Relaxed structures: Fm-3m GeTe(100) on P-4m2 HgCdTe2(001) [zincblende (100)]

5 cells of GeTe(100) on 4 of HgCdTe2(001), with [031] along [010]; the film is strained by −1.9% and −1.9% in the plane and +0.1% along its normal. The learned potential PET-MAD placed the film on the substrate, for up to three pairs of terminations. DFT then relaxed up to 6 Å on each side of the interface, with the rest of the substrate held and the rest of the film rigid, and the same atoms of each slab alone.

The strained slab of Fm-3m GeTe(100) alone (40 Ge and 40 Te atoms), relaxed in r2SCAN+rVV10:
80
Lattice="0 9.2178 0 -9.2178 0 0 0 0 34.56" pbc="T T F"
Te -7.474 0.245 6.787
Te -3.786 2.089 6.788
Te -0.098 3.932 6.789
Te -5.628 5.775 6.788
Te -1.942 7.62 6.788
Ge -1.041 1.203 7.023
Ge -6.57 3.045 7.023
Ge -2.883 4.889 7.025
Ge -8.414 6.731 7.024
Ge -4.728 8.577 7.024
Ge -7.491 0.273 9.666
Ge -3.803 2.118 9.668
Ge -0.117 3.961 9.668
Ge -5.646 5.804 9.667
Ge -1.96 7.646 9.668
Te -1.024 1.178 9.805
Te -6.555 3.022 9.806
Te -2.866 4.864 9.806
Te -8.398 6.708 9.807
Te -4.71 8.553 9.806
Te -7.479 0.263 12.82
Ge -1.027 1.185 12.82
Te -3.792 2.107 12.82
Ge -6.558 3.028 12.82
Te -0.105 3.95 12.82
Ge -2.871 4.872 12.82
Te -5.636 5.794 12.82
Ge -8.401 6.715 12.82
Te -1.949 7.637 12.82
Ge -4.714 8.559 12.82
Ge -7.479 0.263 15.796
Te -1.027 1.185 15.796
Ge -3.792 2.107 15.796
Te -6.558 3.028 15.796
Ge -0.105 3.95 15.796
Te -2.871 4.872 15.796
Ge -5.636 5.794 15.796
Te -8.401 6.715 15.796
Ge -1.949 7.637 15.796
Te -4.714 8.559 15.796
Te -7.479 0.263 18.773
Ge -1.027 1.185 18.773
Te -3.792 2.107 18.773
Ge -6.558 3.028 18.773
Te -0.105 3.95 18.773
Ge -2.871 4.872 18.773
Te -5.636 5.794 18.773
Ge -8.401 6.715 18.773
Te -1.949 7.637 18.773
Ge -4.714 8.559 18.773
Ge -7.479 0.263 21.749
Te -1.027 1.185 21.749
Ge -3.792 2.107 21.749
Te -6.558 3.028 21.749
Ge -0.105 3.95 21.749
Te -2.871 4.872 21.749
Ge -5.636 5.794 21.749
Te -8.401 6.715 21.749
Ge -1.949 7.637 21.749
Te -4.714 8.559 21.749
Te -7.451 0.199 24.745
Te -3.764 2.042 24.745
Te -0.077 3.886 24.745
Te -5.608 5.73 24.745
Te -1.921 7.573 24.745
Ge -1.054 1.238 24.87
Ge -6.584 3.081 24.87
Ge -2.897 4.925 24.87
Ge -8.428 6.768 24.87
Ge -4.741 8.612 24.87
Ge -7.529 0.394 27.522
Ge -3.841 2.238 27.522
Ge -0.154 4.081 27.522
Ge -5.685 5.925 27.522
Ge -1.998 7.768 27.522
Te -0.983 1.098 27.729
Te -6.513 2.942 27.729
Te -2.826 4.785 27.729
Te -8.357 6.629 27.729
Te -4.67 8.472 27.729
